Relaxed structures: MgScNi

Films of MgScNi with (001) faces were cut to different thicknesses. Each has the bulk's composition, and bare surfaces. Indices refer to the conventional cell of the ordered crystal (Cmcm). The in-plane lattice was held at the bulk's, and all atoms relaxed.

MgScNi (Cmcm), relaxed in r2SCAN:
{"group": "Cmcm", "cell": {"a": 3.37, "b": 17.617, "c": 3.759}, "sites": [["Mg", "4c", 0, 0.3018, 0.75], ["Ni", "4c", 0, 0.4559, 0.75], ["Sc", "4c", 0, 0.0824, 0.75]]}

MgScNi (Cmcm), relaxed in PBEsol:
{"group": "Cmcm", "cell": {"a": 3.331, "b": 17.433, "c": 3.774}, "sites": [["Mg", "4c", 0, 0.3022, 0.75], ["Ni", "4c", 0, 0.4559, 0.75], ["Sc", "4c", 0, 0.0818, 0.75]]}

MgScNi (Cmcm), relaxed in r2SCAN+rVV10:
{"group": "Cmcm", "cell": {"a": 3.357, "b": 17.561, "c": 3.752}, "sites": [["Mg", "4c", 0, 0.3017, 0.75], ["Ni", "4c", 0, 0.4559, 0.75], ["Sc", "4c", 0, 0.0826, 0.75]]}

The (001) surface of MgScNi (Cmcm), 3.8 Å film, relaxed in r2SCAN:
6
Lattice="8.9669 -0.0022 0 -0.6323 3.3099 0 0 0 14.8866" pbc="T T F"
Mg 5.272 1.007 6.521
Sc 1.235 0.236 6.572
Ni 7.807 1.492 6.558
Ni 0.528 1.816 8.329
Sc 7.099 3.072 8.315
Mg 3.063 2.3 8.366

The (001) surface of MgScNi (Cmcm), 3.8 Å film, relaxed in PBEsol:
6
Lattice="8.8746 -0.0002 0 -0.6251 3.2718 0 0 0 14.8866" pbc="T T F"
Mg 5.207 0.995 6.491
Ni 7.734 1.477 6.549
Sc 1.237 0.236 6.581
Ni 0.516 1.794 8.338
Sc 7.013 3.035 8.306
Mg 3.042 2.277 8.396

The (001) surface of MgScNi (Cmcm), 3.8 Å film, relaxed in r2SCAN+rVV10:
6
Lattice="8.9401 -0.0008 0 -0.6299 3.2972 0 0 0 14.8866" pbc="T T F"
Mg 5.249 1.003 6.505
Sc 1.238 0.237 6.573
Ni 7.786 1.488 6.554
Ni 0.524 1.809 8.332
Sc 7.072 3.06 8.314
Mg 3.061 2.294 8.382

The (001) surface of MgScNi (Cmcm), 5.7 Å film, relaxed in r2SCAN:
9
Lattice="8.9669 -0.0022 0 -0.6323 3.3099 0 0 0 16.7733" pbc="T T F"
Mg 5.289 1.01 6.49
Ni 7.922 1.513 6.498
Sc 1.243 0.237 6.571
Ni 0.529 1.816 8.387
Mg 3.094 2.306 8.387
Sc 7.008 3.054 8.387
Sc 1.243 0.237 10.202
Mg 5.289 1.01 10.283
Ni 7.922 1.513 10.276

The (001) surface of MgScNi (Cmcm), 5.7 Å film, relaxed in PBEsol:
9
Lattice="8.8746 -0.0002 0 -0.6251 3.2718 0 0 0 16.7733" pbc="T T F"
Mg 5.233 1 6.458
Ni 7.839 1.498 6.504
Sc 1.23 0.235 6.565
Ni 0.526 1.796 8.387
Mg 3.074 2.283 8.387
Sc 6.927 3.019 8.387
Sc 1.23 0.235 10.208
Mg 5.233 1 10.315
Ni 7.839 1.498 10.27

The (001) surface of MgScNi (Cmcm), 5.7 Å film, relaxed in r2SCAN+rVV10:
9
Lattice="8.9401 -0.0008 0 -0.6299 3.2972 0 0 0 16.7733" pbc="T T F"
Mg 5.266 1.006 6.47
Ni 7.898 1.509 6.501
Sc 1.246 0.238 6.568
Ni 0.527 1.809 8.387
Mg 3.092 2.3 8.387
Sc 6.979 3.042 8.387
Sc 1.246 0.238 10.206
Mg 5.266 1.006 10.303
Ni 7.898 1.509 10.272

The (001) surface of MgScNi (Cmcm), 7.5 Å film, relaxed in r2SCAN:
12
Lattice="8.9669 -0.0022 0 -0.6323 3.3099 0 0 0 18.6599" pbc="T T F"
Mg 5.194 0.992 6.448
Ni 7.855 1.501 6.503
Sc 1.232 0.235 6.596
Sc 6.907 3.035 8.348
Ni 0.438 1.799 8.364
Mg 3.076 2.303 8.355
Sc 1.428 0.273 10.312
Mg 5.258 1.005 10.305
Ni 7.896 1.509 10.296
Sc 7.102 3.072 12.064
Ni 0.48 1.807 12.157
Mg 3.141 2.315 12.212

The (001) surface of MgScNi (Cmcm), 7.5 Å film, relaxed in PBEsol:
12
Lattice="8.8746 -0.0002 0 -0.6251 3.2718 0 0 0 18.6599" pbc="T T F"
Mg 5.16 0.986 6.411
Ni 7.776 1.485 6.504
Sc 1.207 0.231 6.576
Mg 3.05 2.278 8.339
Ni 0.44 1.78 8.364
Sc 6.841 3.003 8.356
Sc 1.408 0.269 10.304
Mg 5.199 0.993 10.321
Ni 7.81 1.492 10.296
Sc 7.043 3.041 12.084
Ni 0.474 1.786 12.156
Mg 3.089 2.286 12.249

The (001) surface of MgScNi (Cmcm), 7.5 Å film, relaxed in r2SCAN+rVV10:
12
Lattice="8.9401 -0.0008 0 -0.6299 3.2972 0 0 0 18.6599" pbc="T T F"
Mg 5.178 0.989 6.424
Ni 7.831 1.496 6.507
Sc 1.228 0.235 6.591
Mg 3.075 2.296 8.349
Ni 0.439 1.793 8.368
Sc 6.88 3.023 8.351
Sc 1.43 0.273 10.309
Mg 5.235 1 10.311
Ni 7.871 1.504 10.292
Sc 7.082 3.062 12.069
Ni 0.479 1.8 12.153
Mg 3.132 2.307 12.236

The (001) surface of MgScNi (Cmcm), 9.4 Å film, relaxed in r2SCAN:
15
Lattice="8.9669 -0.0022 0 -0.6323 3.3099 0 0 0 20.5466" pbc="T T F"
Mg 5.256 1.004 6.483
Ni 7.895 1.508 6.505
Sc 1.248 0.238 6.593
Mg 3.11 2.31 8.335
Ni 0.5 1.811 8.359
Sc 6.953 3.044 8.372
Sc 1.432 0.274 10.273
Mg 5.253 1.004 10.273
Ni 7.928 1.515 10.273
Ni 0.5 1.811 12.187
Mg 3.11 2.31 12.211
Sc 6.953 3.044 12.174
Sc 1.248 0.238 13.954
Ni 7.895 1.508 14.042
Mg 5.256 1.004 14.064

The (001) surface of MgScNi (Cmcm), 9.4 Å film, relaxed in PBEsol:
15
Lattice="8.8746 -0.0002 0 -0.6251 3.2718 0 0 0 20.5466" pbc="T T F"
Mg 5.208 0.995 6.448
Ni 7.815 1.493 6.493
Sc 1.232 0.235 6.573
Mg 3.079 2.284 8.332
Ni 0.496 1.79 8.351
Sc 6.888 3.011 8.362
Sc 1.396 0.267 10.273
Mg 5.207 0.995 10.273
Ni 7.843 1.498 10.273
Ni 0.496 1.79 12.196
Mg 3.079 2.284 12.215
Sc 6.888 3.011 12.184
Sc 1.232 0.235 13.973
Mg 5.208 0.995 14.098
Ni 7.815 1.493 14.053

The (001) surface of MgScNi (Cmcm), 9.4 Å film, relaxed in r2SCAN+rVV10:
15
Lattice="8.9401 -0.0008 0 -0.6299 3.2972 0 0 0 20.5466" pbc="T T F"
Mg 5.238 1.001 6.463
Ni 7.873 1.504 6.508
Sc 1.248 0.238 6.589
Mg 3.107 2.302 8.332
Ni 0.497 1.804 8.363
Sc 6.926 3.032 8.374
Sc 1.435 0.274 10.273
Mg 5.232 1 10.273
Ni 7.905 1.51 10.273
Ni 0.497 1.804 12.183
Mg 3.107 2.302 12.214
Sc 6.926 3.032 12.173
Sc 1.248 0.238 13.958
Ni 7.873 1.504 14.039
Mg 5.238 1.001 14.084
